Relaxed structures: 4H SiC(0001)A on Pnnm InS(101)

8 cells of SiC(0001)A on 1 of InS(101), with [11-20] along [10-1]; the film is strained by +0.5% and −2.7% in the plane and +0.3% along its normal. The learned potential PET-MAD placed the film on the substrate, for up to three pairs of terminations. DFT then relaxed up to 6 Å on each side of the interface, with the rest of the substrate held and the rest of the film rigid, and the same atoms of each slab alone.

The interface (80 C, 32 In, 32 S and 80 Si atoms), relaxed in r2SCAN+rVV10:
224
Lattice="5.9813 0 0 0 10.6999 0 0 0 60.48" pbc="T T F"
S 0.596 3.794 6.734
S 3.587 1.556 6.777
S 0.738 7.026 6.846
S 3.728 9.033 6.849
In 3.274 6.56 6.984
In 0.283 9.495 6.977
In 1.133 1.46 7.146
In 4.133 3.897 7.142
In 0.435 6.563 9.375
In 3.429 9.486 9.382
S 0.762 1.569 9.742
S 3.756 3.79 9.742
S 0.878 9.044 9.748
S 3.869 7.008 9.75
In 4.206 1.359 10.033
In 1.222 3.999 10.044
In 3.679 6.625 12.308
In 0.689 9.425 12.308
S 4.036 1.636 12.622
S 1.046 3.714 12.622
S 1.173 6.986 12.734
S 4.163 9.064 12.734
In 1.529 1.275 13.048
In 4.52 4.075 13.048
In 1.065 6.625 15.274
In 4.056 9.425 15.274
S 1.422 1.636 15.589
S 4.413 3.714 15.589
S 4.54 6.986 15.701
S 1.549 9.064 15.701
In 4.896 1.275 16.015
In 1.906 4.075 16.015
In 4.432 6.625 18.241
In 1.442 9.425 18.241
S 4.789 1.636 18.556
S 1.798 3.714 18.556
S 1.925 6.986 18.668
S 4.916 9.064 18.668
In 2.282 1.275 18.982
In 5.273 4.075 18.982
In 1.818 6.625 21.208
In 4.809 9.425 21.208
S 2.175 1.636 21.523
S 5.165 3.714 21.523
S 5.292 6.986 21.634
S 2.301 9.064 21.634
In 5.649 1.275 21.949
In 2.658 4.075 21.949
In 5.164 6.858 24.213
In 2.035 9.395 24.167
S 5.403 1.811 24.53
S 2.504 3.748 24.497
S 2.609 6.976 24.534
S 5.582 9.242 24.624
In 2.832 1.268 24.769
In 0.047 4.313 24.868
In 5.659 1.108 27.005
In 2.665 6.743 27.029
S 2.357 1.728 27.344
S 5.688 3.758 27.403
S 5.337 6.947 27.362
S 2.758 9.269 27.42
In 0.573 9.053 28.941
In 3.559 3.737 28.98
Si 2.099 1.119 29.522
Si 5.081 6.482 29.487
Si 3.467 9.056 29.54
Si 5.106 1.025 29.624
Si 0.496 3.711 29.563
Si 2.112 6.388 29.571
C 3.565 0.146 30.092
C 0.649 0.214 30.075
C 5.081 2.741 30.148
C 1.966 2.824 30.096
C 0.571 5.497 30.079
C 3.632 5.581 30.08
C 4.949 8.186 30.1
C 2.08 8.09 30.166
Si 0.607 0.131 31.963
Si 3.565 0.137 32.005
Si 2.056 2.832 31.97
Si 5.045 2.794 31.995
Si 0.574 5.49 31.991
Si 3.594 5.486 31.955
Si 2.053 8.138 31.993
Si 5.044 8.182 31.962
C 0.576 1.9 32.627
C 3.543 1.905 32.617
C 2.083 4.594 32.601
C 5.069 4.567 32.614
C 0.549 7.253 32.617
C 3.566 7.25 32.63
C 2.08 9.915 32.619
C 5.075 9.945 32.604
Si 0.577 1.914 34.505
Si 3.561 1.917 34.508
Si 2.074 4.594 34.5
Si 5.062 4.59 34.505
Si 0.57 7.266 34.505
Si 3.568 7.264 34.504
Si 2.071 9.939 34.508
Si 5.066 9.943 34.502
C 0.576 0.148 35.145
C 3.566 0.148 35.145
C 2.071 2.823 35.145
C 5.062 2.823 35.145
C 0.576 5.498 35.145
C 3.566 5.498 35.145
C 2.071 8.173 35.145
C 5.062 8.173 35.145
Si 0.575 0.156 37.028
Si 3.566 0.156 37.028
Si 2.07 2.831 37.028
Si 5.061 2.831 37.028
Si 0.575 5.506 37.028
Si 3.566 5.506 37.028
Si 2.07 8.181 37.028
Si 5.061 8.181 37.028
C 2.07 1.064 37.661
C 5.06 1.064 37.661
C 0.574 3.739 37.661
C 3.565 3.739 37.661
C 2.07 6.414 37.661
C 5.06 6.414 37.661
C 0.574 9.089 37.661
C 3.565 9.089 37.661
Si 2.071 1.056 39.551
Si 5.061 1.056 39.551
Si 0.575 3.731 39.551
Si 3.566 3.731 39.551
Si 2.071 6.406 39.551
Si 5.061 6.406 39.551
Si 0.575 9.081 39.551
Si 3.566 9.081 39.551
C 0.576 0.148 40.192
C 3.566 0.148 40.192
C 2.071 2.823 40.192
C 5.062 2.823 40.192
C 0.576 5.498 40.192
C 3.566 5.498 40.192
C 2.071 8.173 40.192
C 5.062 8.173 40.192
Si 0.577 0.14 42.075
Si 3.567 0.14 42.075
Si 2.072 2.815 42.075
Si 5.063 2.815 42.075
Si 0.577 5.49 42.075
Si 3.567 5.49 42.075
Si 2.072 8.165 42.075
Si 5.063 8.165 42.075
C 0.577 1.907 42.709
C 3.568 1.907 42.709
C 2.072 4.582 42.709
C 5.063 4.582 42.709
C 0.577 7.257 42.709
C 3.568 7.257 42.709
C 2.072 9.932 42.709
C 5.063 9.932 42.709
Si 0.576 1.915 44.599
Si 3.567 1.915 44.599
Si 2.071 4.59 44.599
Si 5.062 4.59 44.599
Si 0.576 7.265 44.599
Si 3.567 7.265 44.599
Si 2.071 9.94 44.599
Si 5.062 9.94 44.599
C 0.576 0.148 45.24
C 3.566 0.148 45.24
C 2.071 2.823 45.24
C 5.062 2.823 45.24
C 0.576 5.498 45.24
C 3.566 5.498 45.24
C 2.071 8.173 45.24
C 5.062 8.173 45.24
Si 0.575 0.156 47.123
Si 3.566 0.156 47.123
Si 2.07 2.831 47.123
Si 5.061 2.831 47.123
Si 0.575 5.506 47.123
Si 3.566 5.506 47.123
Si 2.07 8.181 47.123
Si 5.061 8.181 47.123
C 2.07 1.064 47.756
C 5.06 1.064 47.756
C 0.574 3.739 47.756
C 3.565 3.739 47.756
C 2.07 6.414 47.756
C 5.06 6.414 47.756
C 0.574 9.089 47.756
C 3.565 9.089 47.756
Si 0.574 3.726 49.622
Si 3.565 9.076 49.622
Si 2.06 1.044 49.657
Si 5.072 1.044 49.656
Si 3.565 3.746 49.656
Si 2.081 6.393 49.656
Si 5.05 6.394 49.657
Si 0.575 9.096 49.656
C 3.566 0.128 50.231
C 2.063 2.824 50.23
C 5.067 2.823 50.229
C 0.575 5.478 50.231
C 2.076 8.173 50.229
C 5.054 8.174 50.23
C 0.576 0.15 50.401
C 3.567 5.5 50.401
Si 3.566 0.21 52.111
Si 2.154 2.753 52.105
Si 4.974 2.752 52.104
Si 0.575 5.56 52.111
Si 1.984 8.101 52.104
Si 5.145 8.103 52.105
Si 0.574 0.136 52.46
Si 3.564 5.486 52.46
C 3.564 1.877 52.678
C 0.573 7.228 52.678
C 0.573 2.018 52.819
C 1.99 4.517 52.811
C 5.14 4.516 52.809
C 3.563 7.368 52.819
C 2.149 9.866 52.809
C 4.981 9.867 52.811
Si 0.574 3.686 53.751
Si 3.565 9.036 53.751

The strained slab of 4H SiC(0001)A alone (80 C and 80 Si atoms), relaxed in r2SCAN+rVV10:
160
Lattice="5.9813 0 0 0 10.6999 0 0 0 38.4" pbc="T T F"
Si 2.02 1.084 7.243
Si 5.101 1.084 7.243
Si 0.57 3.679 7.232
Si 2.111 6.434 7.243
Si 5.01 6.434 7.243
Si 3.56 9.029 7.232
C 0.57 0.141 7.493
C 3.561 0.147 7.534
C 2.084 2.825 7.495
C 5.037 2.825 7.495
C 0.57 5.497 7.534
C 3.56 5.491 7.493
C 2.046 8.175 7.495
C 5.075 8.175 7.495
Si 0.57 0.114 9.374
Si 2.08 2.816 9.381
Si 5.041 2.816 9.382
Si 3.56 5.464 9.374
Si 2.05 8.166 9.382
Si 5.071 8.166 9.381
Si 3.56 0.133 9.492
Si 0.57 5.483 9.492
C 3.56 1.903 10.048
C 2.07 4.573 10.047
C 5.051 4.573 10.047
C 0.57 7.253 10.048
C 2.061 9.923 10.047
C 5.061 9.923 10.047
C 0.57 1.902 10.053
C 3.56 7.252 10.053
Si 0.57 1.913 11.926
Si 3.56 1.918 11.947
Si 2.07 4.585 11.946
Si 5.051 4.585 11.946
Si 0.57 7.268 11.947
Si 3.56 7.263 11.926
Si 2.061 9.935 11.946
Si 5.061 9.935 11.946
C 0.57 0.145 12.577
C 3.56 0.145 12.577
C 2.065 2.82 12.577
C 5.056 2.82 12.577
C 0.57 5.495 12.577
C 3.56 5.495 12.577
C 2.065 8.17 12.577
C 5.056 8.17 12.577
Si 0.569 0.153 14.46
Si 3.56 0.153 14.46
Si 2.064 2.828 14.46
Si 5.055 2.828 14.46
Si 0.569 5.503 14.46
Si 3.56 5.503 14.46
Si 2.064 8.178 14.46
Si 5.055 8.178 14.46
C 2.064 1.061 15.093
C 5.054 1.061 15.093
C 0.569 3.736 15.093
C 3.559 3.736 15.093
C 2.064 6.411 15.093
C 5.054 6.411 15.093
C 0.569 9.086 15.093
C 3.559 9.086 15.093
Si 2.065 1.053 16.983
Si 5.056 1.053 16.983
Si 0.57 3.728 16.983
Si 3.56 3.728 16.983
Si 2.065 6.403 16.983
Si 5.056 6.403 16.983
Si 0.57 9.078 16.983
Si 3.56 9.078 16.983
C 0.57 0.145 17.624
C 3.561 0.145 17.624
C 2.065 2.82 17.624
C 5.056 2.82 17.624
C 0.57 5.495 17.624
C 3.561 5.495 17.624
C 2.065 8.17 17.624
C 5.056 8.17 17.624
Si 0.571 0.137 19.507
Si 3.562 0.137 19.507
Si 2.066 2.812 19.507
Si 5.057 2.812 19.507
Si 0.571 5.487 19.507
Si 3.562 5.487 19.507
Si 2.066 8.162 19.507
Si 5.057 8.162 19.507
C 0.571 1.904 20.141
C 3.562 1.904 20.141
C 2.067 4.579 20.141
C 5.057 4.579 20.141
C 0.571 7.254 20.141
C 3.562 7.254 20.141
C 2.067 9.929 20.141
C 5.057 9.929 20.141
Si 0.57 1.912 22.031
Si 3.561 1.912 22.031
Si 2.066 4.587 22.031
Si 5.056 4.587 22.031
Si 0.57 7.262 22.031
Si 3.561 7.262 22.031
Si 2.066 9.937 22.031
Si 5.056 9.937 22.031
C 0.57 0.145 22.671
C 3.56 0.145 22.671
C 2.065 2.82 22.671
C 5.056 2.82 22.671
C 0.57 5.495 22.671
C 3.56 5.495 22.671
C 2.065 8.17 22.671
C 5.056 8.17 22.671
Si 0.569 0.153 24.554
Si 3.56 0.153 24.554
Si 2.064 2.828 24.554
Si 5.055 2.828 24.554
Si 0.569 5.503 24.554
Si 3.56 5.503 24.554
Si 2.064 8.178 24.554
Si 5.055 8.178 24.554
C 2.064 1.061 25.188
C 5.054 1.061 25.188
C 0.569 3.736 25.188
C 3.559 3.736 25.188
C 2.064 6.411 25.188
C 5.054 6.411 25.188
C 0.569 9.086 25.188
C 3.559 9.086 25.188
Si 2.054 1.042 27.088
Si 5.066 1.041 27.088
Si 0.569 3.723 27.054
Si 3.56 3.743 27.088
Si 2.076 6.391 27.088
Si 5.045 6.392 27.088
Si 0.569 9.093 27.088
Si 3.559 9.073 27.054
C 3.56 0.126 27.663
C 2.057 2.821 27.662
C 5.061 2.82 27.66
C 0.569 5.476 27.663
C 2.071 8.17 27.66
C 5.048 8.171 27.662
C 0.57 0.147 27.833
C 3.561 5.497 27.833
Si 3.56 0.207 29.543
Si 4.968 2.749 29.536
Si 2.148 2.751 29.536
Si 0.569 5.557 29.543
Si 1.978 8.099 29.536
Si 5.139 8.101 29.536
Si 0.568 0.134 29.892
Si 3.559 5.483 29.892
C 3.558 1.875 30.11
C 0.567 7.225 30.11
C 1.984 4.514 30.242
C 5.134 4.514 30.241
C 2.143 9.864 30.241
C 4.975 9.864 30.242
C 0.567 2.015 30.251
C 3.558 7.365 30.251
Si 0.569 3.683 31.183
Si 3.559 9.033 31.183

The interface (80 C, 32 In, 32 S and 80 Si atoms), relaxed in r2SCAN+rVV10:
224
Lattice="5.9813 0 0 0 10.6999 0 0 0 60.48" pbc="T T F"
S 3.587 1.556 6.73
S 0.596 3.794 6.688
S 0.738 7.026 6.8
S 3.728 9.033 6.803
In 3.274 6.56 6.937
In 0.283 9.495 6.931
In 1.133 1.46 7.1
In 4.133 3.897 7.096
In 0.435 6.563 9.328
In 3.429 9.486 9.336
S 0.762 1.569 9.696
S 3.756 3.79 9.696
S 3.869 7.008 9.704
S 0.878 9.044 9.701
In 4.206 1.359 9.987
In 1.222 3.999 9.998
In 3.679 6.625 12.261
In 0.689 9.425 12.261
S 4.036 1.636 12.576
S 1.046 3.714 12.576
S 1.173 6.986 12.688
S 4.163 9.064 12.688
In 1.529 1.275 13.002
In 4.52 4.075 13.002
In 1.065 6.625 15.228
In 4.056 9.425 15.228
S 1.422 1.636 15.543
S 4.413 3.714 15.543
S 4.54 6.986 15.655
S 1.549 9.064 15.655
In 4.896 1.275 15.969
In 1.906 4.075 15.969
In 4.432 6.625 18.195
In 1.442 9.425 18.195
S 4.789 1.636 18.51
S 1.798 3.714 18.51
S 1.925 6.986 18.621
S 4.916 9.064 18.621
In 2.282 1.275 18.936
In 5.273 4.075 18.936
In 1.818 6.625 21.162
In 4.809 9.425 21.162
S 2.175 1.636 21.476
S 5.165 3.714 21.476
S 5.292 6.986 21.588
S 2.301 9.064 21.588
In 5.649 1.275 21.903
In 2.658 4.075 21.903
In 5.217 6.662 24.174
In 2.22 9.387 24.183
S 5.587 1.589 24.383
S 2.593 3.746 24.382
In 3.045 1.292 24.642
In 0.043 4.051 24.602
S 2.764 7 24.92
S 5.777 9.016 25.026
S 3.073 1.321 27.11
S 0.064 4.071 27.065
In 2.876 6.614 27.439
In 5.881 9.326 27.562
In 0.847 1.982 28.123
In 3.905 3.349 28.264
S 3.487 8.804 28.401
S 0.525 7.099 28.494
C 0.463 0.05 29.041
C 3.454 5.34 29.042
Si 2.252 5.285 30.532
Si 4.883 5.322 30.501
Si 1.919 10.64 30.515
Si 0.647 2.676 30.583
Si 0.618 7.865 30.632
Si 3.601 8.077 30.554
Si 5.253 10.673 30.565
Si 3.663 2.564 30.692
C 0.583 4.495 31.035
C 3.594 9.848 31.095
C 2.104 1.687 31.227
C 2.163 7.067 31.192
C 5.037 7.076 31.181
C 5.181 1.701 31.285
C 0.607 9.611 31.32
C 3.595 4.317 31.381
Si 0.605 4.412 33.038
Si 2.111 1.691 33.11
Si 5.134 1.699 33.137
Si 2.134 7.061 33.102
Si 5.077 7.06 33.1
Si 3.606 9.774 33.069
Si 3.605 4.356 33.183
Si 0.621 9.687 33.161
C 2.08 3.47 33.737
C 0.615 6.168 33.71
C 2.141 8.82 33.745
C 5.077 8.822 33.74
C 0.632 0.769 33.76
C 3.618 0.812 33.751
C 5.128 3.475 33.753
C 3.607 6.142 33.758
Si 0.62 0.811 35.635
Si 3.61 0.811 35.635
Si 2.115 3.486 35.635
Si 5.106 3.486 35.635
Si 0.62 6.161 35.635
Si 3.61 6.161 35.635
Si 2.115 8.836 35.635
Si 5.106 8.836 35.635
C 2.115 1.719 36.276
C 5.105 1.719 36.276
C 0.619 4.394 36.276
C 3.61 4.394 36.276
C 2.115 7.069 36.276
C 5.105 7.069 36.276
C 0.619 9.743 36.276
C 3.61 9.743 36.276
Si 2.114 1.727 38.159
Si 5.104 1.727 38.159
Si 0.619 4.402 38.159
Si 3.609 4.402 38.159
Si 2.114 7.077 38.159
Si 5.104 7.077 38.159
Si 0.619 9.752 38.159
Si 3.609 9.752 38.159
C 0.618 2.635 38.792
C 3.609 2.635 38.792
C 2.113 5.31 38.792
C 5.104 5.31 38.792
C 0.618 7.985 38.792
C 3.609 7.985 38.792
C 2.113 10.66 38.792
C 5.104 10.66 38.792
Si 0.619 2.626 40.682
Si 3.61 2.626 40.682
Si 2.114 5.301 40.682
Si 5.105 5.301 40.682
Si 0.619 7.976 40.682
Si 3.61 7.976 40.682
Si 2.114 10.651 40.682
Si 5.105 10.651 40.682
C 2.115 1.719 41.322
C 5.105 1.719 41.322
C 0.619 4.394 41.322
C 3.61 4.394 41.322
C 2.115 7.069 41.322
C 5.105 7.069 41.322
C 0.619 9.743 41.322
C 3.61 9.743 41.322
Si 2.116 1.711 43.205
Si 5.106 1.711 43.205
Si 0.62 4.386 43.205
Si 3.611 4.386 43.205
Si 2.116 7.061 43.205
Si 5.106 7.061 43.205
Si 0.62 9.736 43.205
Si 3.611 9.736 43.205
C 0.621 0.803 43.84
C 3.611 0.803 43.84
C 2.116 3.478 43.84
C 5.107 3.478 43.84
C 0.621 6.153 43.84
C 3.611 6.153 43.84
C 2.116 8.828 43.84
C 5.107 8.828 43.84
Si 0.62 0.811 45.73
Si 3.61 0.811 45.73
Si 2.115 3.486 45.73
Si 5.106 3.486 45.73
Si 0.62 6.161 45.73
Si 3.61 6.161 45.73
Si 2.115 8.836 45.73
Si 5.106 8.836 45.73
C 2.115 1.719 46.37
C 5.105 1.719 46.37
C 0.619 4.394 46.37
C 3.61 4.394 46.37
C 2.115 7.069 46.37
C 5.105 7.069 46.37
C 0.619 9.743 46.37
C 3.61 9.743 46.37
Si 2.114 1.727 48.253
Si 5.104 1.727 48.253
Si 0.619 4.402 48.253
Si 3.609 4.402 48.253
Si 2.114 7.077 48.253
Si 5.104 7.077 48.253
Si 0.619 9.752 48.253
Si 3.609 9.752 48.253
C 0.618 2.635 48.886
C 3.609 2.635 48.886
C 2.113 5.31 48.886
C 5.104 5.31 48.886
C 0.618 7.985 48.886
C 3.609 7.985 48.886
C 2.113 10.66 48.886
C 5.104 10.66 48.886
Si 0.619 2.621 50.782
Si 3.608 2.638 50.781
Si 2.125 5.293 50.781
Si 5.091 5.293 50.781
Si 0.618 7.988 50.781
Si 3.609 7.971 50.782
Si 2.1 10.643 50.781
Si 5.115 10.643 50.781
C 2.131 1.705 51.396
C 5.087 1.706 51.395
C 0.617 4.41 51.394
C 3.608 4.39 51.394
C 2.096 7.055 51.395
C 5.121 7.055 51.396
C 0.617 9.739 51.394
C 3.608 9.76 51.394
Si 2 1.778 53.314
Si 5.215 1.78 53.311
Si 0.617 4.185 53.29
Si 2.224 7.13 53.311
Si 4.991 7.128 53.314
Si 3.608 9.535 53.29
Si 3.606 4.38 53.394
Si 0.615 9.73 53.394
C 0.617 0.775 53.811
C 2.135 3.472 53.831
C 5.079 3.474 53.825
C 3.607 6.125 53.811
C 2.089 8.824 53.825
C 5.126 8.822 53.831

The strained slab of 4H SiC(0001)A alone (80 C and 80 Si atoms), relaxed in r2SCAN+rVV10:
160
Lattice="5.9813 0 0 0 10.6999 0 0 0 38.4" pbc="T T F"
C 0.608 0.831 6.975
C 3.599 6.181 6.975
Si 1.947 0.039 8.073
Si 5.25 0.039 8.073
Si 0.608 2.409 8.064
Si 2.26 5.389 8.073
Si 4.937 5.389 8.073
Si 3.599 7.758 8.064
C 0.608 4.385 8.407
C 3.599 9.735 8.406
Si 3.599 2.627 8.63
Si 0.608 7.977 8.63
C 2.115 1.718 8.926
C 5.082 1.718 8.926
C 3.599 4.38 8.921
C 2.091 7.068 8.926
C 5.106 7.068 8.926
C 0.608 9.729 8.921
Si 0.608 4.375 10.611
Si 3.599 9.725 10.611
Si 2.102 1.702 10.778
Si 5.096 1.702 10.778
Si 3.599 4.381 10.777
Si 2.105 7.052 10.778
Si 5.093 7.052 10.778
Si 0.608 9.731 10.777
C 0.608 0.796 11.392
C 3.599 0.774 11.358
C 2.086 3.481 11.36
C 5.111 3.481 11.36
C 0.608 6.124 11.358
C 3.599 6.146 11.392
C 2.121 8.831 11.36
C 5.077 8.831 11.36
Si 0.608 0.807 13.262
Si 3.599 0.807 13.262
Si 2.104 3.482 13.262
Si 5.094 3.482 13.262
Si 0.608 6.157 13.262
Si 3.599 6.157 13.262
Si 2.104 8.832 13.262
Si 5.094 8.832 13.262
C 2.103 1.715 13.903
C 5.094 1.715 13.903
C 0.608 4.39 13.903
C 3.599 4.39 13.903
C 2.103 7.064 13.903
C 5.094 7.064 13.903
C 0.608 9.739 13.903
C 3.599 9.739 13.903
Si 2.103 1.723 15.786
Si 5.093 1.723 15.786
Si 0.607 4.398 15.786
Si 3.598 4.398 15.786
Si 2.103 7.073 15.786
Si 5.093 7.073 15.786
Si 0.607 9.748 15.786
Si 3.598 9.748 15.786
C 0.607 2.631 16.419
C 3.597 2.631 16.419
C 2.102 5.306 16.419
C 5.093 5.306 16.419
C 0.607 7.981 16.419
C 3.597 7.981 16.419
C 2.102 10.656 16.419
C 5.093 10.656 16.419
Si 0.608 2.622 18.309
Si 3.598 2.622 18.309
Si 2.103 5.297 18.309
Si 5.094 5.297 18.309
Si 0.608 7.972 18.309
Si 3.598 7.972 18.309
Si 2.103 10.647 18.309
Si 5.094 10.647 18.309
C 2.103 1.715 18.949
C 5.094 1.715 18.949
C 0.608 4.39 18.949
C 3.599 4.39 18.949
C 2.103 7.064 18.949
C 5.094 7.064 18.949
C 0.608 9.739 18.949
C 3.599 9.739 18.949
Si 2.104 1.707 20.832
Si 5.095 1.707 20.832
Si 0.609 4.382 20.832
Si 3.6 4.382 20.832
Si 2.104 7.057 20.832
Si 5.095 7.057 20.832
Si 0.609 9.732 20.832
Si 3.6 9.732 20.832
C 0.609 0.799 21.467
C 3.6 0.799 21.467
C 2.105 3.474 21.467
C 5.095 3.474 21.467
C 0.609 6.149 21.467
C 3.6 6.149 21.467
C 2.105 8.824 21.467
C 5.095 8.824 21.467
Si 0.608 0.807 23.357
Si 3.599 0.807 23.357
Si 2.104 3.482 23.357
Si 5.094 3.482 23.357
Si 0.608 6.157 23.357
Si 3.599 6.157 23.357
Si 2.104 8.832 23.357
Si 5.094 8.832 23.357
C 2.103 1.715 23.997
C 5.094 1.715 23.997
C 0.608 4.39 23.997
C 3.599 4.39 23.997
C 2.103 7.064 23.997
C 5.094 7.064 23.997
C 0.608 9.739 23.997
C 3.599 9.739 23.997
Si 2.103 1.723 25.88
Si 5.093 1.723 25.88
Si 0.607 4.398 25.88
Si 3.598 4.398 25.88
Si 2.103 7.073 25.88
Si 5.093 7.073 25.88
Si 0.607 9.748 25.88
Si 3.598 9.748 25.88
C 0.607 2.631 26.514
C 3.597 2.631 26.514
C 2.102 5.306 26.514
C 5.093 5.306 26.514
C 0.607 7.981 26.514
C 3.597 7.981 26.514
C 2.102 10.656 26.514
C 5.093 10.656 26.514
Si 0.607 2.617 28.409
Si 3.597 2.634 28.408
Si 2.114 5.289 28.408
Si 5.08 5.289 28.408
Si 0.606 7.984 28.408
Si 3.598 7.967 28.409
Si 2.089 10.639 28.408
Si 5.104 10.639 28.408
C 2.119 1.701 29.023
C 5.076 1.702 29.022
C 0.606 4.406 29.021
C 3.596 4.386 29.021
C 2.085 7.051 29.022
C 5.11 7.051 29.023
C 0.606 9.736 29.021
C 3.596 9.756 29.021
Si 1.989 1.774 30.941
Si 5.203 1.776 30.938
Si 0.606 4.181 30.918
Si 2.213 7.126 30.938
Si 4.979 7.124 30.941
Si 3.596 9.531 30.918
Si 3.594 4.376 31.021
Si 0.604 9.726 31.021
C 0.605 0.771 31.438
C 3.596 6.121 31.438
C 2.124 3.468 31.458
C 5.068 3.47 31.452
C 2.077 8.82 31.452
C 5.115 8.818 31.458

The interface (80 C, 32 In, 32 S and 80 Si atoms), relaxed in r2SCAN+rVV10:
224
Lattice="5.9813 0 0 0 10.6999 0 0 0 60.48" pbc="T T F"
S 0.596 3.794 6.945
S 3.587 1.556 6.987
S 0.738 7.026 7.056
S 3.728 9.033 7.059
In 3.274 6.56 7.194
In 0.283 9.495 7.187
In 1.133 1.46 7.356
In 4.133 3.897 7.352
In 0.435 6.563 9.585
In 3.429 9.486 9.592
S 0.762 1.569 9.952
S 3.756 3.79 9.953
S 3.869 7.008 9.96
S 0.878 9.044 9.958
In 4.206 1.359 10.243
In 1.222 3.999 10.254
In 3.679 6.625 12.518
In 0.689 9.425 12.518
S 4.036 1.636 12.832
S 1.046 3.714 12.832
S 1.173 6.986 12.944
S 4.163 9.064 12.944
In 1.529 1.275 13.258
In 4.52 4.075 13.258
In 1.065 6.625 15.485
In 4.056 9.425 15.485
S 1.422 1.636 15.799
S 4.413 3.714 15.799
S 4.54 6.986 15.911
S 1.549 9.064 15.911
In 4.896 1.275 16.225
In 1.906 4.075 16.225
In 4.432 6.625 18.452
In 1.442 9.425 18.452
S 4.789 1.636 18.766
S 1.798 3.714 18.766
S 1.925 6.986 18.878
S 4.916 9.064 18.878
In 2.282 1.275 19.192
In 5.273 4.075 19.192
In 1.818 6.625 21.419
In 4.809 9.425 21.419
S 2.175 1.636 21.733
S 5.165 3.714 21.733
S 5.292 6.986 21.845
S 2.301 9.064 21.845
In 5.649 1.275 22.159
In 2.658 4.075 22.159
In 4.997 6.656 24.412
In 2.103 9.354 24.421
S 5.517 1.721 24.652
S 2.664 3.812 24.72
S 5.508 9.091 24.659
In 0.151 4.184 24.761
In 2.943 1.319 25.033
S 2.605 7.055 25.351
In 5.219 9.595 27.089
S 0.259 3.803 27.289
In 0.315 1.326 27.815
In 3.666 4.157 27.9
In 2.102 6.713 27.878
S 2.997 1.727 28.124
S 5.559 7.147 28.1
C 1.382 4.566 28.34
S 2.033 9.54 28.274
C 3.699 9.562 28.576
Si 1.274 4.368 30.229
Si 5.803 1.666 30.322
Si 5.736 7.043 30.318
Si 4.205 9.695 30.343
Si 2.826 1.694 30.363
Si 4.275 4.369 30.359
Si 2.766 7.024 30.356
Si 1.33 9.683 30.419
C 5.788 3.448 30.933
C 5.756 8.82 30.906
C 1.333 0.762 30.965
C 4.298 0.768 30.972
C 2.76 3.456 30.964
C 1.248 6.12 30.953
C 4.27 6.138 30.982
C 2.772 8.764 31.064
Si 5.782 3.466 32.844
Si 1.304 0.788 32.872
Si 4.285 0.789 32.868
Si 2.772 3.466 32.858
Si 1.27 6.133 32.854
Si 4.273 6.14 32.872
Si 2.778 8.796 32.912
Si 5.765 8.819 32.857
C 2.791 1.698 33.504
C 5.783 1.695 33.491
C 1.284 4.373 33.5
C 4.278 4.366 33.49
C 2.771 7.029 33.513
C 5.767 7.054 33.495
C 1.279 9.72 33.505
C 4.277 9.721 33.505
Si 2.781 1.705 35.39
Si 5.772 1.705 35.39
Si 1.286 4.38 35.39
Si 4.277 4.38 35.39
Si 2.781 7.055 35.39
Si 5.772 7.055 35.39
Si 1.286 9.73 35.39
Si 4.277 9.73 35.39
C 1.285 2.613 36.023
C 4.276 2.613 36.023
C 2.781 5.288 36.023
C 5.771 5.288 36.023
C 1.285 7.963 36.023
C 4.276 7.963 36.023
C 2.781 10.638 36.023
C 5.771 10.638 36.023
Si 1.287 2.605 37.913
Si 4.277 2.605 37.913
Si 2.782 5.28 37.913
Si 5.773 5.28 37.913
Si 1.287 7.955 37.913
Si 4.277 7.955 37.913
Si 2.782 10.63 37.913
Si 5.773 10.63 37.913
C 2.782 1.697 38.553
C 5.773 1.697 38.553
C 1.287 4.372 38.553
C 4.277 4.372 38.553
C 2.782 7.047 38.553
C 5.773 7.047 38.553
C 1.287 9.722 38.553
C 4.277 9.722 38.553
Si 2.783 1.689 40.436
Si 5.774 1.689 40.436
Si 1.288 4.364 40.436
Si 4.278 4.364 40.436
Si 2.783 7.039 40.436
Si 5.774 7.039 40.436
Si 1.288 9.714 40.436
Si 4.278 9.714 40.436
C 1.288 0.781 41.071
C 4.279 0.781 41.071
C 2.783 3.456 41.071
C 5.774 3.456 41.071
C 1.288 6.131 41.071
C 4.279 6.131 41.071
C 2.783 8.806 41.071
C 5.774 8.806 41.071
Si 1.287 0.789 42.961
Si 4.278 0.789 42.961
Si 2.783 3.464 42.961
Si 5.773 3.464 42.961
Si 1.287 6.139 42.961
Si 4.278 6.139 42.961
Si 2.783 8.814 42.961
Si 5.773 8.814 42.961
C 2.782 1.697 43.601
C 5.773 1.697 43.601
C 1.287 4.372 43.601
C 4.277 4.372 43.601
C 2.782 7.047 43.601
C 5.773 7.047 43.601
C 1.287 9.722 43.601
C 4.277 9.722 43.601
Si 2.781 1.705 45.484
Si 5.772 1.705 45.484
Si 1.286 4.38 45.484
Si 4.277 4.38 45.484
Si 2.781 7.055 45.484
Si 5.772 7.055 45.484
Si 1.286 9.73 45.484
Si 4.277 9.73 45.484
C 1.285 2.613 46.118
C 4.276 2.613 46.118
C 2.781 5.288 46.118
C 5.771 5.288 46.118
C 1.285 7.963 46.118
C 4.276 7.963 46.118
C 2.781 10.638 46.118
C 5.771 10.638 46.118
Si 1.287 2.605 48.007
Si 4.277 2.605 48.007
Si 2.782 5.28 48.007
Si 5.773 5.28 48.007
Si 1.287 7.955 48.007
Si 4.277 7.955 48.007
Si 2.782 10.63 48.007
Si 5.773 10.63 48.007
C 2.782 1.697 48.648
C 5.773 1.697 48.648
C 1.287 4.372 48.648
C 4.277 4.372 48.648
C 2.782 7.047 48.648
C 5.773 7.047 48.648
C 1.287 9.722 48.648
C 4.277 9.722 48.648
Si 2.797 1.674 50.547
Si 5.758 1.674 50.545
Si 1.287 4.371 50.548
Si 4.277 4.356 50.533
Si 2.768 7.024 50.545
Si 5.787 7.024 50.547
Si 1.287 9.706 50.533
Si 4.278 9.721 50.548
C 1.287 0.756 51.138
C 4.278 0.771 51.137
C 2.797 3.455 51.139
C 5.759 3.455 51.139
C 1.287 6.121 51.137
C 4.277 6.106 51.138
C 2.768 8.805 51.139
C 5.787 8.805 51.139
Si 1.282 0.951 53.047
Si 4.273 6.3 53.047
Si 4.276 0.782 53.134
Si 2.681 3.394 53.061
Si 5.883 3.384 53.054
Si 1.285 6.132 53.134
Si 2.892 8.734 53.054
Si 5.672 8.744 53.061
C 2.8 1.69 53.565
C 5.749 1.689 53.571
C 1.286 4.387 53.563
C 2.758 7.039 53.571
C 5.791 7.04 53.565
C 4.277 9.737 53.563
